Relaxed surfaces of HfScN2 (R-3m)

Miller indices refer to the conventional cell with roughly a = 3.2 Å, c = 15.6 Å. A slab's termination, or an adsorbate's site, needn't be the most stable one. Unless it was free, the lattice is the bulk crystal's, which may come from another functional.

A (10-14) slab (6 Hf, 12 N and 6 Sc atoms), relaxed in r2SCAN:
24
Lattice="3.1881 0 0 0 6.3798 0 0 0 26.3045" pbc="T T F"
N 0 3.24 7.496
N 0 6.344 7.513
Sc 1.594 1.605 7.583
Hf 1.594 4.778 7.622
N 1.594 4.8 9.721
Hf 0 0.027 9.784
N 1.594 1.588 9.759
Sc 0 3.171 9.792
N 0 0.014 12.031
Hf 1.594 1.59 12.013
Sc 1.594 4.788 12.019
N 0 3.172 12.053
N 1.594 1.608 14.252
Hf 0 3.19 14.291
N 1.594 4.766 14.274
Sc 0 6.372 14.286
Sc 1.594 1.608 16.513
N 0 3.192 16.546
Hf 1.594 4.753 16.521
N 0 6.359 16.584
Hf 0 0.002 18.683
Sc 0 3.174 18.722
N 1.594 1.54 18.809
N 1.594 4.815 18.791

A (10-14) slab with Hf2N4 beyond the crystal's formula (10 Hf, 20 N and 8 Sc atoms), relaxed in r2SCAN:
38
Lattice="6.3762 0 0 3.1881 6.3798 0 0 0 24.0495" pbc="T T F"
Sc 4.782 4.739 7.52
N 0.132 0.139 7.619
N 3.056 0.139 7.619
Hf 4.782 1.508 7.571
Hf 1.594 1.745 7.591
N 3.321 3.053 7.585
N 6.243 3.053 7.585
N 4.782 1.533 9.715
N 1.594 1.611 9.722
Sc 3.179 3.222 9.727
Sc 6.386 3.222 9.727
N 4.782 4.797 9.73
Hf 3.172 6.332 9.695
Hf 6.393 6.332 9.695
N 7.97 4.824 9.884
Sc 1.594 1.598 12.021
Sc 4.782 1.595 12.028
N 3.197 3.205 12.039
N 6.367 3.205 12.039
Hf 4.782 4.787 12.025
Hf 7.97 4.787 12.025
N 3.197 6.368 12.01
N 6.367 6.368 12.01
N 7.97 4.749 14.165
N 4.782 1.582 14.327
N 1.594 1.661 14.334
N 4.782 4.776 14.319
Sc 3.179 6.352 14.322
Sc 6.386 6.352 14.322
Hf 3.172 3.242 14.354
Hf 6.393 3.242 14.354
N 3.32 3.055 16.431
N 6.245 3.055 16.431
N 0.133 0.141 16.464
N 3.055 0.141 16.464
Hf 4.782 1.448 16.459
Hf 1.594 1.686 16.479
Sc 4.782 4.834 16.529
